Relaxed structures: amorphous Ta58Y25Hf10Al7 oxide

A learned potential made each cell by melting and quenching, and DFT then relaxed it at 0 K.

A cell of the glass, with its volume free (Al2Hf3O66Ta18Y8), relaxed in r2SCAN+rVV10:
97
Lattice="10.8786 0 0 0 10.8786 0 0 0 10.8786" pbc="T T T"
O 1.042 9.538 0.24
O 10.862 2.123 0.268
Ta 4.084 2.685 0.281
O 10.404 6.973 0.295
O 3.525 4.347 0.529
O 6.111 10.241 0.482
O 6.99 4.884 0.561
Y 8.276 6.693 0.692
O 3.518 8.978 0.815
Ta 7.96 10.189 0.773
O 1.036 4.573 1.147
O 3.054 1.22 1.169
Al 2.426 5.657 1.365
Ta 0.369 8.347 1.416
Y 7.273 2.798 1.464
Ta 5.205 8.807 1.523
O 9.458 9.255 1.585
O 8.187 0.751 2.001
O 5.135 2.397 2.013
Ta 0.071 3.25 1.977
O 9.158 3.644 2.112
O 7.157 8.3 2.074
O 1.694 7.169 2.224
O 5.028 10.293 2.7
O 3.488 5.286 2.804
Ta 4.034 0.954 2.94
O 9.084 6.469 2.874
O 4.434 7.781 2.987
O 0.635 1.775 3.068
O 0.6 9.368 3.051
Y 9.89 10.864 3.485
O 0.346 4.342 3.654
O 6.46 6.253 3.849
O 2.641 0.054 3.876
Ta 4.56 6.097 4.033
Ta 7.64 7.825 3.988
Y 2.307 8.551 4.061
O 3.351 2.437 4.217
Ta 10.015 5.587 4.274
O 5.369 1.028 4.478
Al 1.687 1.507 4.537
O 9.148 9.008 4.49
O 6.784 3.396 4.686
O 0.281 6.941 4.767
O 6.49 8.897 4.893
O 8.809 1.443 4.961
O 0.388 0.39 5.214
Ta 5.067 2.736 5.334
O 3.545 7.046 5.326
O 8.606 6.79 5.409
O 4.623 4.676 5.451
O 9.156 4.408 5.676
Ta 8.089 2.743 6.003
O 1.405 2.374 6.154
Hf 10.161 8.189 6.191
O 1.249 8.842 6.15
O 3.94 9.804 6.227
Y 5.99 10.504 6.231
O 6.484 1.825 6.616
O 4.069 2.38 6.927
O 9.69 10.199 6.918
Ta 0.064 0.928 7.019
O 6.499 6.668 7.195
Hf 8.437 5.84 7.266
Y 4.177 6.068 7.266
O 10.384 6.396 7.297
Ta 2.631 9.302 7.406
O 9.416 2.15 7.509
O 1.755 0.161 7.616
O 8.525 8.048 7.655
Ta 2.467 2.915 7.774
O 7.566 4.033 7.772
O 2.405 4.72 7.892
O 2.441 7.471 8.183
O 4.792 8.068 8.247
O 6.898 9.76 8.152
O 0.825 2.294 8.543
Ta 6.678 7.938 8.691
Ta 9.25 9.652 8.804
O 10.725 8.573 8.875
O 10.511 0.352 8.98
O 5.139 5.017 8.991
Y 0.628 6.341 9.224
O 10.291 4.385 9.336
O 7.774 6.124 9.327
O 3.062 9.808 9.251
O 3.143 2.186 9.508
Ta 9.903 2.614 9.508
Ta 6.736 4.347 9.576
Hf 3.6 7.975 9.971
O 8.531 0.169 10.134
Y 1.649 0.464 10.106
O 8.208 2.899 10.234
O 8.102 8.569 10.183
O 5.797 2.738 10.36
O 5.593 7.706 10.639
O 2.413 6.551 10.658

A cell of the glass, with its volume free (Al2Hf3O66Ta18Y8), relaxed in r2SCAN+rVV10:
97
Lattice="10.874 0 0 0 10.874 0 0 0 10.874" pbc="T T T"
Hf 1.496 6.637 0.071
Al 4.41 7.946 0.19
O 9.052 5.242 0.291
O 3.518 6.396 0.522
O 8.605 1.517 0.583
Ta 4.43 1.621 0.795
O 0.67 2.048 0.775
O 5.928 4.166 0.832
O 3.217 9.089 0.853
O 8.514 7.964 0.972
Y 7.182 5.943 1.113
Al 7.081 9.058 1.097
O 5.826 7.855 1.224
O 1.904 4.373 1.392
O 10.22 10.273 1.48
Ta 10.215 8.355 1.664
Hf 4.001 4.689 1.751
O 4.762 0.091 1.935
O 0.566 6.857 1.934
Ta 8.835 0.791 2.218
Ta 0.66 3.111 2.356
O 7.583 10.088 2.416
O 4.111 2.735 2.504
O 10.106 4.194 2.54
Ta 3.321 9.86 2.643
O 5.564 5.58 2.776
O 1.408 9.249 2.782
O 2.347 0.692 2.979
O 10.452 1.623 3.109
O 8.119 5.875 3.053
O 7.784 1.864 3.332
O 9.573 8.314 3.528
O 3.2 5.715 3.619
O 3.76 8.216 3.565
Y 1.644 7.351 3.946
O 1.728 3.126 3.989
Ta 4.996 6.75 4.095
O 9.287 10.728 4.114
Ta 9.315 5.175 4.194
O 6.481 8.077 4.152
Hf 3.464 1.859 4.323
O 0.369 5.554 4.394
Ta 7.994 9.227 4.376
Y 0.653 10.795 4.357
O 4.004 10.551 4.592
O 8.935 3.523 4.968
Ta 8.683 1.621 5.104
O 7.134 0.102 5.187
Ta 1.668 4.595 5.507
O 1.634 9.05 5.514
O 5.097 1.991 5.607
O 3.371 3.647 5.739
O 5.122 6.007 5.731
O 8.898 6.311 5.671
O 2.248 0.948 5.806
O 10.334 1.117 5.902
O 8.593 8.937 6.091
O 1.966 6.327 6.311
Ta 3.495 10.085 6.436
O 0.684 3.668 6.642
Ta 6.203 0.776 6.785
O 7.865 1.901 6.776
O 3.632 8.208 6.822
O 5.549 9.769 6.934
Ta 4.043 2.755 7.329
Ta 8.752 7.372 7.293
Ta 1.647 8.025 7.437
O 4.228 0.716 7.519
O 6.789 7.448 7.517
O 10.674 7.841 7.474
Y 0.744 1.375 7.563
O 2.016 9.947 7.847
Y 4.831 6.527 7.883
O 5.806 2.471 8.083
O 9.064 5.73 8.238
O 7.232 0.058 8.276
O 2.484 2.459 8.329
O 4.345 4.377 8.355
Ta 6.669 9.131 8.741
O 8.465 8.56 8.882
O 10.43 2.889 9.101
O 2.25 7.267 9.066
O 10.662 0.324 9.237
Y 8.666 1.347 9.355
O 5.02 8.21 9.42
O 7.813 3.471 9.493
Ta 9.503 4.533 9.563
O 6.188 5.621 9.642
Ta 5.836 3.793 9.774
O 0.572 5.185 9.962
Y 1.723 3.263 10.205
O 6.794 9.855 10.491
O 5.88 1.765 10.573
O 2.954 0.96 10.772
O 3.885 3.467 10.788
Y 1.035 10.617 10.824
O 0.453 8.4 10.862

A cell of the glass, with its volume free (Al3Hf3O70Ta19Y8), relaxed in r2SCAN+rVV10:
103
Lattice="11.1119 0 0 0 11.1119 0 0 0 11.1119" pbc="T T T"
Y 7.388 8.443 0.223
O 10.383 0.093 0.492
O 6.138 4.133 0.552
O 5.193 1.026 0.683
O 10.151 2.538 0.814
O 10.7 5.074 0.948
Al 2.779 9.319 0.958
O 1.173 9.902 1.092
Ta 8.753 0.785 1.178
O 9.487 7.603 1.247
O 2.928 7.6 1.277
O 7.878 10.253 1.438
O 4.481 5.863 1.666
O 2.921 1.663 1.8
Y 0.819 1.231 1.867
O 8.028 2.504 1.95
O 6.23 8.087 2.101
O 3.98 9.769 2.126
Hf 9.537 3.94 2.314
Ta 5.736 4.546 2.303
Hf 4.413 0.617 2.614
O 7.598 4.913 2.576
Hf 4.446 7.649 2.823
Al 10.117 7.587 2.942
O 9.333 0.74 3.083
O 5.339 2.927 3.139
O 0.05 2.987 3.191
O 6.241 0.278 3.29
O 9.551 5.997 3.479
O 9.544 9.146 3.577
Y 7.237 9.409 3.582
O 0.63 7.483 3.654
O 5.806 5.969 3.792
O 0.661 11.098 3.76
Y 7.487 1.878 4.029
O 3.225 6.456 4.189
O 9.013 3.699 4.34
O 3.381 0.047 4.364
Ta 7.792 5.713 4.424
O 4.804 8.674 4.619
Ta 10.199 10.739 4.56
O 7.718 7.479 4.869
O 0.625 5.022 5.01
Ta 1.552 6.705 5.047
Ta 10.908 3.277 5.111
O 8.114 10.841 5.111
O 10.18 1.425 5.676
O 2.316 8.528 5.673
Ta 3.814 9.977 5.68
Y 4.809 5.88 5.771
O 1.478 2.632 5.884
O 6.915 4.825 5.861
O 5.403 11.045 5.908
O 4.397 3.621 6.128
O 10.594 9.669 6.153
O 7.568 1.992 6.287
O 2.64 5.571 6.693
Ta 7.104 0.008 6.763
O 10.035 3.716 6.782
O 0.595 7.208 6.834
Al 1.037 9.176 6.792
Ta 2.686 3.689 6.871
O 2.204 10.582 7.029
O 7.035 9.287 7.228
O 5.189 7.117 7.402
Ta 9.314 2.097 7.536
Y 6.105 3.162 7.498
O 8.849 0.17 7.786
O 4.303 9.587 7.842
Y 9.161 8.824 8.018
O 6.159 0.914 8.163
O 2.962 3.114 8.545
O 8.046 2.997 8.611
Ta 5.783 8.353 8.584
O 0.583 8.906 8.561
O 6.431 5.087 8.716
Ta 0.762 6.814 8.754
Ta 2.893 10.56 8.92
O 10.615 2.21 8.964
O 9.902 6.799 8.951
O 7.507 7.87 9.128
O 2.563 6.943 9.367
O 3.939 0.825 9.501
O 0.605 5.007 9.459
O 1.164 11.054 9.639
O 5.785 2.773 9.747
O 6.111 9.959 10.011
Ta 6.065 0.763 10.134
Ta 7.257 4.275 10.068
O 9.439 9.404 10.09
O 9.238 4.402 10.2
O 5.221 7.395 10.288
Ta 11.018 3.392 10.368
O 3.127 9.371 10.357
O 7.834 1.15 10.624
Ta 0.133 9.695 10.55
O 3.541 4.771 10.665
O 0.356 7.616 10.652
Y 3.612 2.637 10.84
Ta 9.781 6.309 10.913
Ta 3.658 6.545 10.892
O 1.435 2.614 11.026
O 7.852 6.131 11.02

A cell of the glass, with its volume free (Al2Hf4O68Ta18Y8), relaxed in r2SCAN+rVV10:
100
Lattice="10.8666 0 0 0 10.8666 0 0 0 10.8666" pbc="T T T"
Y 2.035 6.664 0.004
O 2.751 1.048 0.294
O 7.842 4.203 0.295
O 7.64 7.398 0.331
Al 2.348 2.804 0.381
O 5.226 7.742 0.507
O 9.301 2.031 0.713
O 1.648 4.48 0.74
Ta 6.66 9.076 0.741
Y 1.467 10.226 0.736
O 7.853 0.064 0.882
Y 10.341 4.178 0.992
Ta 7.409 2.525 1.159
O 5.5 2.068 1.265
O 2.731 8.51 1.406
O 3.601 5.978 1.54
Y 9.893 7.659 1.701
O 10.341 9.892 1.765
O 0.785 6.378 2
Ta 4.236 7.747 2.145
O 5.478 9.612 2.059
O 2.961 3.019 2.153
O 8.792 5.74 2.342
O 7.982 8.99 2.386
Ta 8.938 10.849 2.584
O 6.568 3.92 2.659
O 7.951 1.777 2.827
Hf 2.109 5.061 2.776
Ta 4.73 3.026 2.872
O 1.99 10.801 2.851
O 0.235 3.825 3.005
O 6.043 6.882 3.018
O 10.38 1.026 3.348
Ta 7.403 5.698 3.561
O 2.945 6.765 3.733
O 4.035 4.484 3.965
O 9.979 8.087 3.956
O 4.419 8.854 4.041
O 5.251 1.926 4.2
Ta 1.13 0.496 4.316
Y 6.683 8.83 4.347
O 8.115 10.62 4.367
O 8.907 4.333 4.612
Y 7.345 2.618 4.777
Ta 10.695 3.452 4.835
O 1.351 2.289 4.865
O 7.842 6.936 4.97
O 6.504 4.71 5.142
O 1.104 4.944 5.141
Ta 3.366 7.85 5.196
O 1.531 8.435 5.201
Al 4.816 5.07 5.444
O 10.689 10.338 5.479
O 9.422 1.903 5.621
Ta 10.592 8.334 5.611
O 2.501 0.077 5.668
O 4.858 6.791 5.839
Hf 8.847 0.035 6.265
O 6.959 9.753 6.422
Y 8.437 5.418 6.59
O 10.413 6.624 6.564
O 4.252 4.246 6.849
O 7.504 3.154 6.9
O 10.501 3.947 6.936
O 2.603 6.602 6.855
O 3.592 8.948 6.915
Ta 1.14 5.439 7.138
O 9.302 9 7.072
Ta 2.246 10.404 7.424
O 0.937 1.08 7.659
O 0.885 9.079 7.853
O 1.861 3.895 8.026
O 8.179 0.292 8.206
Ta 3.957 7.526 8.268
Hf 7.333 9.092 8.288
Ta 0.346 2.636 8.418
O 5.782 7.789 8.386
O 3.458 0.281 8.532
O 5.539 2.467 8.5
O 8.347 7.151 8.535
Ta 7.441 3.108 8.715
Ta 4.456 4.108 8.691
O 8.638 4.673 8.662
O 0.721 6.329 8.801
O 9.34 2.291 8.904
Hf 10.395 8.067 8.936
O 6.248 4.788 9.159
O 3.697 5.834 9.21
O 3.052 8.417 9.538
O 8.841 9.356 9.803
O 6.202 9.967 9.938
O 10.783 0.234 10.057
Ta 9.003 0.508 10.05
Y 4.727 1.023 10.127
O 3.669 3.179 10.117
Ta 8.009 5.925 10.082
O 7.164 1.789 10.183
O 0.763 2.772 10.215
O 9.763 6.021 10.666
O 0.399 8.274 10.691

A cell of the glass, with its volume free (Al2Hf3O66Ta18Y8), relaxed in r2SCAN+rVV10:
97
Lattice="10.9373 0 0 0 10.9373 0 0 0 10.9373" pbc="T T T"
O 0.512 2.103 0.109
Ta 10.197 7.383 0.246
Ta 6.837 8.695 0.566
O 2.149 0.283 0.654
O 8.572 5.885 0.709
O 8.701 8.778 0.838
Ta 9.772 1.861 1.025
O 0.686 8.681 1.056
Ta 2.319 2.177 1.298
O 10.141 3.819 1.324
O 4.212 6.059 1.346
O 5.931 10.102 1.329
O 7.986 2.753 1.352
O 4.123 2.132 1.458
Y 6.134 1.296 1.659
Ta 8.453 4.525 2.023
O 10.271 7.098 2.242
O 6.834 7.518 2.253
O 10.309 0.956 2.517
O 1.906 3.801 2.492
O 6.552 4.761 2.5
Al 0.828 8.067 2.747
Ta 5.32 6.44 2.94
O 1.886 9.586 3.033
O 2.006 1.344 3.095
O 4.504 8.069 3.221
Y 8.718 8.34 3.227
O 8.082 10.386 3.378
O 1.952 6.922 3.521
O 7.035 1.898 3.582
O 4.025 5.146 3.73
Al 3.392 9.249 3.77
O 8.801 4.471 3.883
Hf 0.459 10.864 3.912
Ta 2.193 4.96 3.952
O 10.781 8.878 4.103
O 4.184 10.816 4.166
O 4.641 2.627 4.429
O 0.309 5.464 4.517
Ta 3.187 1.563 4.655
Y 6.521 3.813 4.671
Ta 7.889 0.681 4.769
O 6.028 6.166 4.787
O 8.492 6.98 4.912
O 2.166 3.263 5.198
O 9.783 0.462 5.261
O 1.517 0.472 5.474
Ta 9.665 5.501 5.472
O 3.157 8.878 5.496
Y 1.37 7.589 5.748
O 6.653 10.643 5.737
O 7.762 2.407 5.949
O 2.511 5.6 6.001
Hf 4.75 10.066 6.123
O 10.152 3.857 6.442
O 7.883 5.063 6.429
Ta 6.911 6.948 6.374
O 3.843 1.055 6.475
O 5.546 8.285 6.599
O 10.433 6.698 6.834
O 0.343 9.12 7.009
Ta 2.437 3.981 7.106
O 8.201 8.128 7.103
Y 10.847 0.413 7.22
Ta 8.65 3.319 7.482
O 1.681 2.115 7.652
O 4.109 3.557 7.865
O 6.26 1.126 8.016
O 6.274 6.371 8.045
Ta 9.862 8.288 8.038
O 4.008 10.031 8.018
Ta 2.982 0.76 8.221
O 9.165 1.64 8.171
O 6.898 3.7 8.328
O 1.353 4.733 8.323
O 9.229 10.092 8.318
Y 4.885 8.049 8.892
O 1.468 10.764 8.932
Ta 5.559 2.536 9.031
O 9.256 4.234 9.115
Hf 7.754 0.285 9.195
O 3.619 6.256 9.342
O 9.102 7.121 9.478
O 3.867 1.563 9.6
Y 7.427 5.518 9.688
O 0.105 8.603 9.704
O 6.735 9.556 9.695
Y 0.31 4.178 10.116
O 3.19 8.836 10.326
O 6.505 1.624 10.424
O 5.473 4.181 10.376
O 6.056 7.202 10.601
Ta 1.648 9.681 10.61
Ta 3.886 5.12 10.726
O 8.931 0.646 10.826
O 2.529 3.782 10.895
O 0.531 6.107 10.911

A cell of the glass, with its volume free (Al2Hf3O67Ta19Y7), relaxed in r2SCAN+rVV10:
98
Lattice="10.9382 0 0 0 10.9382 0 0 0 10.9382" pbc="T T T"
Ta 3.991 3.441 0.044
O 1.668 10.091 0.049
O 1.872 7.024 0.176
O 2.207 2.465 0.284
O 8.065 8.126 0.514
O 4.032 8.591 0.523
Ta 3.649 10.424 0.503
O 4.18 5.208 0.609
O 9.238 10.56 0.943
O 6.017 2.997 1.015
O 0.105 1.276 1.209
O 0.786 4.952 1.223
Al 7.169 4.358 1.338
Ta 5.068 6.889 1.262
Ta 7.341 9.762 1.314
Ta 9.144 1.741 1.549
O 5.351 10.741 1.702
O 7.383 0.894 1.758
O 2.794 0.087 2.04
O 3.882 2.617 1.966
Ta 1.491 6.484 1.99
O 6.315 5.719 2.071
Hf 1.832 1.825 2.205
O 8.473 3.512 2.186
O 6.064 8.37 2.166
O 0.164 7.657 2.373
Ta 5.507 1.612 2.542
O 3.506 6.848 2.475
O 8.168 9.308 3.048
O 9.693 1.597 3.431
O 1.482 3.398 3.351
O 6.592 2.167 3.911
O 1.793 5.986 3.922
O 4.209 1.143 3.993
Y 9.869 7.845 4.177
Ta 6.685 8.586 4.175
O 1.387 0.844 4.328
O 10.255 5.221 4.389
O 5.364 7.225 4.396
Y 8.714 3.524 4.509
Ta 3.713 6.343 4.484
Ta 0.918 4.302 4.911
O 6.098 10.135 4.943
O 10.181 9.917 5.015
Ta 10.428 0.835 5.113
O 4.035 4.715 5.139
O 7.957 7.67 5.134
Ta 3.012 1.195 5.399
O 10.73 2.92 5.493
O 7.003 4.167 5.719
O 8.716 1.625 5.821
O 2.297 2.842 5.851
O 3.092 7.47 5.851
Y 6.652 1.043 6.027
O 10.832 7.546 6.134
O 1.651 5.192 6.549
O 4.573 1.892 6.668
O 3.166 10.744 6.703
O 10.906 0.649 6.945
Ta 1.515 7.148 6.914
O 8.036 10.28 6.92
O 9.156 4.33 7.349
Y 3.582 3.878 7.365
Y 10.258 9.494 7.405
Ta 7.347 4.403 7.496
O 5.258 5.317 7.537
O 1.536 8.921 7.656
O 5.966 8.547 7.9
O 7.382 2.59 8.145
O 5.933 0.343 8.231
Y 9.703 2.205 8.152
Ta 3.999 0.554 8.278
O 2.733 1.944 8.47
O 7.355 6.144 8.475
Ta 5.333 6.917 8.549
Ta 7.387 9.745 8.55
O 1.089 6.674 8.702
O 3.533 7.268 8.715
O 8.541 8.287 8.778
O 9.148 10.883 9.13
O 0.18 3.63 9.223
O 3.472 9.978 9.307
O 0.432 1.127 9.492
O 5.099 3.29 9.463
Al 1.513 2.53 9.601
O 2.637 4.23 9.621
Hf 1.999 8.478 9.64
O 10.902 9.044 9.637
Y 6.67 1.727 10.071
Hf 0.824 5.298 10.127
Ta 8.275 6.74 10.15
O 10.018 6.282 10.268
O 5.859 6.989 10.4
O 6.867 10.305 10.422
O 4.414 1.045 10.453
Ta 10.663 10.689 10.532
O 8.807 2.195 10.677
O 7.728 5.052 10.813
